Relaxed surfaces of CsAs3Rh8Ge2Mg2 (P4/mmm)

Miller indices refer to the conventional cell with roughly a = 4.2 Å, c = 15.9 Å. A slab's termination, or an adsorbate's site, needn't be the most stable one. Unless it was free, the lattice is the bulk crystal's, which may come from another functional.

A (001) slab (6 As, 2 Cs, 4 Ge, 4 Mg and 16 Rh atoms), relaxed in r2SCAN:
32
Lattice="5.8128 0 0 0 5.8128 0 0 0 32.9148" pbc="T T F"
Cs 0 0 8.496
As 2.906 0 10.477
As 0 2.906 10.477
Rh 1.453 1.453 11.829
Rh 4.36 1.453 11.829
Rh 1.453 4.36 11.829
Rh 4.36 4.36 11.829
Ge 0 0 13.428
Mg 2.906 0 13.44
Mg 0 2.906 13.44
Ge 2.906 2.906 13.434
Rh 1.453 1.453 15.026
Rh 4.36 1.453 15.026
Rh 1.453 4.36 15.026
Rh 4.36 4.36 15.026
As 2.906 0 16.457
As 0 2.906 16.457
Rh 1.454 1.454 17.889
Rh 4.359 1.454 17.889
Rh 1.454 4.359 17.889
Rh 4.359 4.359 17.889
Ge 0 0 19.481
Mg 2.906 0 19.475
Mg 0 2.906 19.475
Ge 2.906 2.906 19.487
Rh 1.454 1.454 21.085
Rh 4.359 1.454 21.085
Rh 1.454 4.359 21.085
Rh 4.359 4.359 21.085
As 2.906 0 22.438
As 0 2.906 22.438
Cs 2.906 2.906 24.419

A (001) slab with Cs beyond the crystal's formula (3 As, 2 Cs, 2 Ge, 2 Mg and 8 Rh atoms), relaxed in r2SCAN:
17
Lattice="4.1103 0 0 0 4.1103 0 0 0 32.9148" pbc="T T F"
Cs 0 0 8.558
As 2.055 2.055 10.472
Rh 2.055 0 11.846
Rh 0 2.055 11.846
Ge 0 0 13.443
Mg 2.055 2.055 13.441
Rh 2.055 0 15.028
Rh 0 2.055 15.028
As 2.055 2.055 16.457
Rh 2.055 0 17.887
Rh 0 2.055 17.887
Ge 0 0 19.472
Mg 2.055 2.055 19.474
Rh 2.055 0 21.069
Rh 0 2.055 21.069
As 2.055 2.055 22.443
Cs 0 0 24.357
